Relaxed structures from a DFT study of the reaction SiH4(g) → SiH3* + H* (dissociative adsorption) at the two atoms of one dimer (bare Si and bare Si) on otherwise H-covered Si(001)-2×1

They can include metastable forms and reference structures, such as a clean host or a free molecule. Learned potentials proposed many of the starting structures, and made any amorphous part.

A slab (H50Si113), relaxed in r2SCAN+rVV10 with the first 64 atoms held:
163
Lattice="15.3748 0 0 0 15.3748 0 0 0 25" pbc="T T F"
H 1.922 0.789 6
H 5.766 0.789 6
H 9.609 0.789 6
H 13.453 0.789 6
H 1.922 3.055 6
H 5.766 3.055 6
H 9.609 3.055 6
H 13.453 3.055 6
H 1.922 4.633 6
H 5.766 4.633 6
H 9.609 4.633 6
H 13.453 4.633 6
H 1.922 6.899 6
H 5.766 6.899 6
H 9.609 6.899 6
H 13.453 6.899 6
H 1.922 8.476 6
H 5.766 8.476 6
H 9.609 8.476 6
H 13.453 8.476 6
H 1.922 10.742 6
H 5.766 10.742 6
H 9.609 10.742 6
H 13.453 10.742 6
H 1.922 12.32 6
H 5.766 12.32 6
H 9.609 12.32 6
H 13.453 12.32 6
H 1.922 14.586 6
H 5.766 14.586 6
H 9.609 14.586 6
H 13.453 14.586 6
Si 1.922 1.922 6.968
Si 5.766 1.922 6.968
Si 9.609 1.922 6.968
Si 13.453 1.922 6.968
Si 1.922 5.766 6.968
Si 5.766 5.766 6.968
Si 9.609 5.766 6.968
Si 13.453 5.766 6.968
Si 1.922 9.609 6.968
Si 5.766 9.609 6.968
Si 9.609 9.609 6.968
Si 13.453 9.609 6.968
Si 1.922 13.453 6.968
Si 5.766 13.453 6.968
Si 9.609 13.453 6.968
Si 13.453 13.453 6.968
Si 0 1.922 8.327
Si 3.844 1.922 8.327
Si 7.687 1.922 8.327
Si 11.531 1.922 8.327
Si 0 5.766 8.327
Si 3.844 5.766 8.327
Si 7.687 5.766 8.327
Si 11.531 5.766 8.327
Si 0 9.609 8.327
Si 3.844 9.609 8.327
Si 7.687 9.609 8.327
Si 11.531 9.609 8.327
Si 0 13.453 8.327
Si 3.844 13.453 8.327
Si 7.687 13.453 8.327
Si 11.531 13.453 8.327
Si 3.879 0 9.686
Si 7.656 0 9.685
Si 11.564 0 9.684
Si 15.343 0 9.683
Si 3.875 3.844 9.685
Si 7.65 3.843 9.681
Si 11.565 3.842 9.681
Si 15.337 3.845 9.687
Si 3.875 7.687 9.684
Si 7.661 7.687 9.684
Si 11.571 7.688 9.682
Si 15.341 7.687 9.684
Si 3.875 11.531 9.685
Si 7.65 11.532 9.682
Si 11.564 11.532 9.681
Si 15.337 11.53 9.687
Si 9.607 3.833 10.946
Si 9.606 11.54 10.948
Si 1.923 0 10.959
Si 9.61 0 10.961
Si 1.92 3.845 10.959
Si 1.921 7.688 10.959
Si 9.617 7.687 10.955
Si 1.92 11.53 10.959
Si 5.769 0 11.13
Si 13.455 0 11.124
Si 5.765 3.844 11.128
Si 13.447 3.849 11.131
Si 5.769 7.688 11.121
Si 13.456 7.687 11.13
Si 5.765 11.531 11.129
Si 13.447 11.526 11.131
Si 1.922 1.922 12.275
Si 9.613 1.922 12.275
Si 1.918 5.767 12.277
Si 9.653 5.756 12.258
Si 1.918 9.609 12.276
Si 9.65 9.617 12.261
Si 1.922 13.452 12.275
Si 9.613 13.452 12.274
Si 5.769 1.924 12.534
Si 13.452 1.922 12.524
Si 5.763 5.773 12.527
Si 13.43 5.77 12.537
Si 5.762 9.602 12.528
Si 13.43 9.605 12.536
Si 5.769 13.451 12.534
Si 13.453 13.453 12.524
Si 7.816 5.736 13.736
Si 7.812 9.638 13.743
Si 0.108 1.922 13.767
Si 3.735 1.922 13.769
Si 7.803 1.925 13.773
Si 11.426 1.929 13.767
Si 0.095 5.763 13.76
Si 3.73 5.768 13.777
Si 11.411 5.841 13.803
Si 11.411 9.535 13.803
Si 0.095 9.613 13.759
Si 3.73 9.608 13.777
Si 7.803 13.45 13.773
Si 11.426 13.447 13.767
Si 0.108 13.453 13.766
Si 3.735 13.453 13.77
Si 8.744 7.685 14.658
Si 0.716 0 14.986
Si 3.124 0 14.989
Si 8.415 0 14.99
Si 10.823 0 14.983
Si 0.712 3.847 14.986
Si 3.121 3.843 14.99
Si 8.443 3.844 14.988
Si 10.85 3.869 14.976
Si 0.683 7.688 14.977
Si 3.083 7.688 14.983
Si 0.711 11.529 14.985
Si 3.12 11.532 14.99
Si 8.444 11.532 14.989
Si 10.851 11.507 14.976
Si 11.021 7.688 15.273
H 5.907 6.534 16.167
H 0.182 0 16.381
H 3.66 0 16.383
H 7.88 0 16.384
H 11.356 0 16.378
H 0.179 3.845 16.38
H 3.657 3.845 16.385
H 11.362 3.845 16.379
H 7.884 3.883 16.374
H 0.16 7.688 16.376
H 3.571 7.692 16.398
H 8.018 7.681 16.433
H 5.981 8.984 16.396
H 0.178 11.529 16.38
H 3.657 11.529 16.385
H 7.887 11.497 16.376
H 11.363 11.531 16.379
Si 6.534 7.689 16.838
H 6.529 7.548 18.312

A slab (H50Si113), relaxed in r2SCAN+rVV10 with the first 64 atoms held:
163
Lattice="15.3748 0 0 0 15.3748 0 0 0 25" pbc="T T F"
H 1.922 0.789 6
H 5.766 0.789 6
H 9.609 0.789 6
H 13.453 0.789 6
H 1.922 3.055 6
H 5.766 3.055 6
H 9.609 3.055 6
H 13.453 3.055 6
H 1.922 4.633 6
H 5.766 4.633 6
H 9.609 4.633 6
H 13.453 4.633 6
H 1.922 6.899 6
H 5.766 6.899 6
H 9.609 6.899 6
H 13.453 6.899 6
H 1.922 8.476 6
H 5.766 8.476 6
H 9.609 8.476 6
H 13.453 8.476 6
H 1.922 10.742 6
H 5.766 10.742 6
H 9.609 10.742 6
H 13.453 10.742 6
H 1.922 12.32 6
H 5.766 12.32 6
H 9.609 12.32 6
H 13.453 12.32 6
H 1.922 14.586 6
H 5.766 14.586 6
H 9.609 14.586 6
H 13.453 14.586 6
Si 1.922 1.922 6.968
Si 5.766 1.922 6.968
Si 9.609 1.922 6.968
Si 13.453 1.922 6.968
Si 1.922 5.766 6.968
Si 5.766 5.766 6.968
Si 9.609 5.766 6.968
Si 13.453 5.766 6.968
Si 1.922 9.609 6.968
Si 5.766 9.609 6.968
Si 9.609 9.609 6.968
Si 13.453 9.609 6.968
Si 1.922 13.453 6.968
Si 5.766 13.453 6.968
Si 9.609 13.453 6.968
Si 13.453 13.453 6.968
Si 0 1.922 8.327
Si 3.844 1.922 8.327
Si 7.687 1.922 8.327
Si 11.531 1.922 8.327
Si 0 5.766 8.327
Si 3.844 5.766 8.327
Si 7.687 5.766 8.327
Si 11.531 5.766 8.327
Si 0 9.609 8.327
Si 3.844 9.609 8.327
Si 7.687 9.609 8.327
Si 11.531 9.609 8.327
Si 0 13.453 8.327
Si 3.844 13.453 8.327
Si 7.687 13.453 8.327
Si 11.531 13.453 8.327
Si 3.874 0 9.683
Si 7.653 0 9.684
Si 11.562 0 9.684
Si 15.34 0 9.685
Si 3.882 3.845 9.687
Si 7.652 3.844 9.683
Si 11.57 3.841 9.676
Si 15.347 3.843 9.683
Si 3.878 7.687 9.686
Si 7.65 7.687 9.688
Si 11.554 7.687 9.689
Si 15.342 7.687 9.685
Si 3.882 11.53 9.687
Si 7.652 11.531 9.682
Si 11.57 11.534 9.676
Si 15.347 11.532 9.683
Si 9.617 3.832 10.94
Si 9.616 11.543 10.94
Si 1.921 0 10.958
Si 9.607 -0.001 10.959
Si 1.926 3.845 10.959
Si 1.922 7.687 10.96
Si 9.6 7.686 10.973
Si 1.925 11.531 10.958
Si 5.762 0 11.124
Si 13.449 0 11.127
Si 13.456 3.838 11.119
Si 5.769 3.851 11.137
Si 5.762 7.686 11.137
Si 13.447 7.687 11.122
Si 5.769 11.525 11.135
Si 13.455 11.538 11.119
Si 1.921 1.922 12.274
Si 9.606 1.922 12.269
Si 9.579 5.745 12.271
Si 1.925 5.765 12.277
Si 1.923 9.61 12.274
Si 9.579 9.629 12.269
Si 1.92 13.453 12.274
Si 9.604 13.452 12.27
Si 5.761 1.922 12.526
Si 13.45 1.922 12.529
Si 13.461 5.761 12.516
Si 5.773 9.604 12.547
Si 13.46 9.615 12.515
Si 5.762 13.454 12.526
Si 13.45 13.452 12.531
Si 5.774 5.771 12.553
Si 0.107 1.921 13.766
Si 3.731 1.923 13.769
Si 7.792 1.923 13.761
Si 11.415 1.92 13.766
Si 11.434 5.708 13.758
Si 0.108 5.761 13.765
Si 3.733 5.768 13.78
Si 7.805 5.804 13.804
Si 0.107 9.614 13.765
Si 3.732 9.608 13.773
Si 7.804 9.571 13.8
Si 11.434 9.667 13.758
Si 0.107 13.454 13.768
Si 3.732 13.453 13.769
Si 7.791 13.452 13.764
Si 11.414 13.453 13.767
Si 10.487 7.688 14.522
Si 0.716 0 14.987
Si 3.124 0 14.988
Si 8.397 0.001 14.98
Si 10.805 0 14.985
Si 0.713 3.841 14.987
Si 3.122 3.842 14.993
Si 8.373 3.846 14.99
Si 10.777 3.822 15.002
Si 0.698 7.688 14.981
Si 3.102 7.69 14.989
Si 0.715 11.533 14.988
Si 3.124 11.531 14.99
Si 8.369 11.526 14.99
Si 10.775 11.552 15.004
Si 8.29 7.69 15.163
H 0.178 0.001 16.38
H 3.658 0 16.382
H 7.862 0.002 16.374
H 11.342 0.001 16.378
H 0.171 3.841 16.378
H 3.649 3.833 16.389
H 7.859 3.81 16.391
H 11.334 3.843 16.387
H 5.759 5.934 16.361
H 0.162 7.688 16.374
H 3.598 7.703 16.395
H 0.176 11.53 16.381
H 3.656 11.534 16.384
H 7.848 11.544 16.389
H 11.331 11.53 16.388
Si 5.94 6.471 17.734
H 5.911 7.951 17.706
H 7.23 5.996 18.284
H 4.826 5.973 18.582

A slab (H50Si113), relaxed in r2SCAN+rVV10 with the first 64 atoms held:
163
Lattice="15.3748 0 0 0 15.3748 0 0 0 25" pbc="T T F"
H 1.922 0.789 6
H 5.766 0.789 6
H 9.609 0.789 6
H 13.453 0.789 6
H 1.922 3.055 6
H 5.766 3.055 6
H 9.609 3.055 6
H 13.453 3.055 6
H 1.922 4.633 6
H 5.766 4.633 6
H 9.609 4.633 6
H 13.453 4.633 6
H 1.922 6.899 6
H 5.766 6.899 6
H 9.609 6.899 6
H 13.453 6.899 6
H 1.922 8.476 6
H 5.766 8.476 6
H 9.609 8.476 6
H 13.453 8.476 6
H 1.922 10.742 6
H 5.766 10.742 6
H 9.609 10.742 6
H 13.453 10.742 6
H 1.922 12.32 6
H 5.766 12.32 6
H 9.609 12.32 6
H 13.453 12.32 6
H 1.922 14.586 6
H 5.766 14.586 6
H 9.609 14.586 6
H 13.453 14.586 6
Si 1.922 1.922 6.968
Si 5.766 1.922 6.968
Si 9.609 1.922 6.968
Si 13.453 1.922 6.968
Si 1.922 5.766 6.968
Si 5.766 5.766 6.968
Si 9.609 5.766 6.968
Si 13.453 5.766 6.968
Si 1.922 9.609 6.968
Si 5.766 9.609 6.968
Si 9.609 9.609 6.968
Si 13.453 9.609 6.968
Si 1.922 13.453 6.968
Si 5.766 13.453 6.968
Si 9.609 13.453 6.968
Si 13.453 13.453 6.968
Si 0 1.922 8.327
Si 3.844 1.922 8.327
Si 7.687 1.922 8.327
Si 11.531 1.922 8.327
Si 0 5.766 8.327
Si 3.844 5.766 8.327
Si 7.687 5.766 8.327
Si 11.531 5.766 8.327
Si 0 9.609 8.327
Si 3.844 9.609 8.327
Si 7.687 9.609 8.327
Si 11.531 9.609 8.327
Si 0 13.453 8.327
Si 3.844 13.453 8.327
Si 7.687 13.453 8.327
Si 11.531 13.453 8.327
Si 3.876 0 9.683
Si 7.654 0 9.684
Si 11.562 0 9.685
Si 15.34 0 9.686
Si 3.882 3.845 9.687
Si 7.652 3.843 9.683
Si 11.567 3.842 9.68
Si 15.345 3.844 9.684
Si 3.879 7.687 9.685
Si 7.649 7.687 9.684
Si 11.557 7.687 9.685
Si 15.343 7.687 9.684
Si 3.882 11.53 9.687
Si 7.652 11.532 9.683
Si 11.567 11.532 9.68
Si 15.345 11.531 9.684
Si 9.612 3.836 10.948
Si 9.612 11.539 10.948
Si 1.921 0 10.958
Si 9.607 -0.001 10.96
Si 1.925 3.845 10.958
Si 1.923 7.687 10.958
Si 9.603 7.687 10.96
Si 1.925 11.53 10.958
Si 5.763 0 11.124
Si 13.449 0 11.128
Si 13.454 3.841 11.123
Si 5.77 3.852 11.135
Si 5.763 7.687 11.132
Si 13.449 7.687 11.119
Si 5.77 11.523 11.135
Si 13.453 11.534 11.124
Si 1.921 1.922 12.274
Si 9.604 1.922 12.273
Si 1.925 5.766 12.275
Si 9.572 5.755 12.266
Si 1.925 9.609 12.275
Si 9.572 9.618 12.265
Si 1.922 13.453 12.274
Si 9.605 13.452 12.274
Si 5.765 1.922 12.524
Si 13.45 1.923 12.531
Si 5.785 5.773 12.544
Si 13.458 5.768 12.521
Si 5.784 9.602 12.544
Si 13.459 9.607 12.52
Si 5.765 13.453 12.524
Si 13.45 13.452 12.532
Si 11.416 5.729 13.744
Si 11.416 9.647 13.741
Si 0.109 1.922 13.768
Si 3.735 1.923 13.767
Si 7.792 1.928 13.767
Si 11.416 1.924 13.769
Si 0.111 5.765 13.768
Si 3.74 5.769 13.768
Si 7.809 5.84 13.806
Si 7.809 9.536 13.805
Si 0.111 9.61 13.768
Si 3.74 9.606 13.768
Si 7.792 13.447 13.767
Si 0.109 13.453 13.767
Si 3.735 13.452 13.767
Si 11.416 13.451 13.771
Si 10.506 7.688 14.655
Si 0.718 0 14.987
Si 3.126 0 14.985
Si 8.396 0 14.983
Si 10.804 0.001 14.988
Si 0.72 3.843 14.987
Si 3.128 3.846 14.985
Si 10.777 3.838 14.991
Si 8.369 3.866 14.977
Si 0.718 7.687 14.986
Si 3.126 7.687 14.99
Si 0.72 11.532 14.986
Si 3.129 11.529 14.985
Si 8.37 11.508 14.978
Si 10.777 11.536 14.992
Si 8.224 7.688 15.262
H 11.486 7.736 16.246
H 0.182 0 16.381
H 3.66 0 16.38
H 7.864 0 16.378
H 11.34 0.001 16.382
H 0.182 3.845 16.38
H 3.659 3.843 16.381
H 7.859 3.841 16.381
H 11.334 3.859 16.377
H 0.175 7.687 16.379
H 3.654 7.688 16.386
H 0.184 11.531 16.38
H 3.659 11.533 16.381
H 7.858 11.531 16.382
H 11.334 11.507 16.378
H 10.243 6.281 17.744
Si 10.995 7.548 17.691
H 10.19 8.737 18.025
H 12.251 7.48 18.478
